Computed properties of In2ZrCl6 (R-3)

In2ZrCl6 was derived from Tl2ZrBr6 (R-3; itself a constructed crystal) by replacing Tl by In, then replacing Br by Cl.

How was it computed?
Structure relaxed by r2SCAN+rVV10 in the program VASP. Also run on that structure: the hybrid HSE06 (VASP), HLE17 (VASP) and the hybrid DSH (VASP).

Computing times, on virtual CPUs of a shared AMD EPYC server
Method | k-points | One run
r2SCAN+rVV10 (VASP) | 4×4×4 | 3.8 min on 1 CPU
HLE17 (VASP) | 4×4×4 | 25 min on 1 CPU
HSE06 (VASP) | 2×2×2 | 3.6 min on 2 CPUs
DSH (VASP) | 2×2×2 | 4.5 min on 2 CPUs
HSE06+BSE (VASP) | 5×5×5 | 17 min on 16 CPUs
One run is the wall time to compute the 9-atom cell from scratch, at fixed geometry with those k-points, plus any analysis of its bands, orbitals and charges, which differs between methods. One run of DSH (VASP) leaves out the run for its permittivity. The time of a method with +BSE in its name includes its semilocal bands and screening, but not the run whose gap it borrows.

HLE17 is the meta-GGA TPSS with its exchange raised by a quarter and its correlation halved, for band gaps. DSH is the doubly screened hybrid on PBE, with full exact exchange at short range, a share 1/ε∞ at long range, and a range that follows from the valence electrons' density. By the cell's electronic permittivity in PBEsol, 1/ε∞ is 22.5%. A review of the runs doubts the harmonic-mean electron mass from r2SCAN+rVV10 (VASP), as the result may have an error that comes from the set-up or the analysis.

Where are the atoms?
The crystal is trigonal (R-3). Its primitive cell in fractional coordinates:
a, b, c = 6.965, 6.965, 6.965 Å; α, β, γ = 61.13°, 61.13°, 61.13°
Cl 0.7082 0.7992 0.243
Cl 0.2918 0.2008 0.757
Cl 0.7992 0.243 0.7082
Cl 0.2008 0.757 0.2918
Cl 0.243 0.7082 0.7992
Cl 0.757 0.2918 0.2008
Zr 0 0 0
In 0.7429 0.7429 0.7429
In 0.2571 0.2571 0.2571

What does the calculation predict?
Property | Method and value
Band gap (eV) | r2SCAN+rVV10 gives 2.82, HSE06 gives 3.50, HLE17 gives 2.70, DSH gives 4.25
Formation energy (eV/atom) | r2SCAN+rVV10 gives −1.685
Volume per atom (Å³) | r2SCAN+rVV10 gives 27.22
Harmonic-mean electron mass (m_e) | r2SCAN+rVV10 gives 1.817, HLE17 gives 2.636
Harmonic-mean hole mass (m_e) | r2SCAN+rVV10 gives 0.88, HLE17 gives 1.15

In r2SCAN+rVV10 the gap is indirect; the valence edge is mainly In s and Cl p; the conduction edge is mainly Zr d. Excitons were added by the Bethe-Salpeter equation (HSE06+BSE, in VASP), on r2SCAN bands moved rigidly to the gap of HSE06. In tests, such excitons' binding energies lay 10 to 90% above those of published calculations. The ions are held still. In a polar crystal their screening weakens the real binding, at times severalfold if it is well under 1 eV. The equation's k-mesh and limited bands can put its refractive index 5% off, or 10% near the absorption edge. HSE06's gap is often 1 to 3 eV too narrow in a wide-gap crystal, and about 1 eV in a thin film, which puts the excitons too low by as much, and an index up to 15% too high. In HSE06+BSE, the lowest direct exciton's binding energy is 0.69 eV, the lowest bright exciton's energy is 3.00 eV and the mean refractive index at 589 nm is 2.33. The binding energy counts from the smallest direct gap, and that exciton is bright.